Relaxed point defects in MnTiO3 (R-3)

Each is one defect in a periodic cell, named by the atoms that it adds and removes. Nearby atoms may have rearranged, and its site needn't be the most stable one. Unless it was free, the lattice is the bulk crystal's, which may come from another functional.

One O vacancy (Mn16O47Ti16), relaxed in r2SCAN+U:
79
Lattice="5.1433 8.9085 0 5.1433 -8.9085 0 0 5.939 -9.5266" pbc="T T T"
Mn 7.707 4.464 -9.154
Mn 5.142 8.916 -9.161
Mn 5.156 -0.011 -9.148
Mn 2.589 4.457 -9.145
O 6.036 1.687 -8.251
O 3.217 8.871 -8.286
O 6.164 -1.628 -8.211
O 3.252 -0.068 -8.242
O 3.586 2.834 -8.244
O 8.731 2.859 -8.242
O 0.701 4.381 -8.23
O 5.809 4.39 -8.241
O 3.476 6.136 -8.238
O 8.575 6.158 -8.24
O 6.132 7.311 -8.23
O 6.042 10.589 -8.237
Ti 5.144 -2.987 -7.422
Ti 2.583 1.471 -7.408
Ti 7.711 1.515 -7.418
Ti 5.144 5.944 -7.405
Ti 5.134 2.975 -6.868
Ti 7.732 7.407 -6.86
Ti 2.61 7.486 -6.899
Ti 5.168 11.865 -6.861
O 4.256 -1.695 -6.001
O 7.045 0.081 -6.022
O 4.138 1.609 -6.037
O 1.695 2.786 -6.023
O 6.827 2.785 -6.043
O 4.454 4.51 -6.03
O 9.666 4.531 -6.023
O 6.716 6.059 -6.029
O 4.243 7.185 -5.995
O 7.051 8.976 -6.036
O 4.144 10.52 -6.04
Mn 5.145 -0.001 -5.131
Mn 2.539 4.514 -5.149
Mn 7.73 4.452 -5.126
Mn 5.149 8.895 -5.127
Mn 5.134 -2.97 -4.415
Mn 2.574 1.492 -4.392
Mn 7.713 1.481 -4.394
Mn 5.144 5.932 -4.384
O 6.145 -4.571 -3.499
O 3.242 -3.039 -3.48
O 6.036 -1.304 -3.5
O 3.578 -0.128 -3.478
O 8.723 -0.129 -3.478
O 0.669 1.42 -3.483
O 5.807 1.419 -3.483
O 3.463 3.18 -3.493
O 8.607 3.165 -3.487
O 6.154 4.322 -3.484
O 3.22 5.874 -3.503
O 6.036 7.619 -3.478
Ti 5.142 -5.937 -2.656
Ti 5.139 2.974 -2.657
Ti 2.57 -1.487 -2.647
Ti 7.706 -1.48 -2.65
Ti 5.132 0.006 -2.108
Ti 2.571 4.458 -2.115
Ti 7.715 4.453 -2.103
Ti 5.142 8.909 -2.103
O 4.249 -4.653 -1.275
O 7.046 -2.9 -1.277
O 4.135 -1.355 -1.273
O 1.676 -0.197 -1.269
O 6.815 -0.193 -1.282
O 4.466 1.553 -1.276
O 9.619 1.553 -1.27
O 1.561 3.102 -1.286
O 6.702 3.099 -1.272
O 4.25 4.268 -1.282
O 7.047 6.004 -1.271
O 4.133 7.554 -1.269
Mn 5.144 -2.972 -0.365
Mn 2.561 1.484 -0.361
Mn 7.71 1.488 -0.359
Mn 5.147 5.944 -0.36
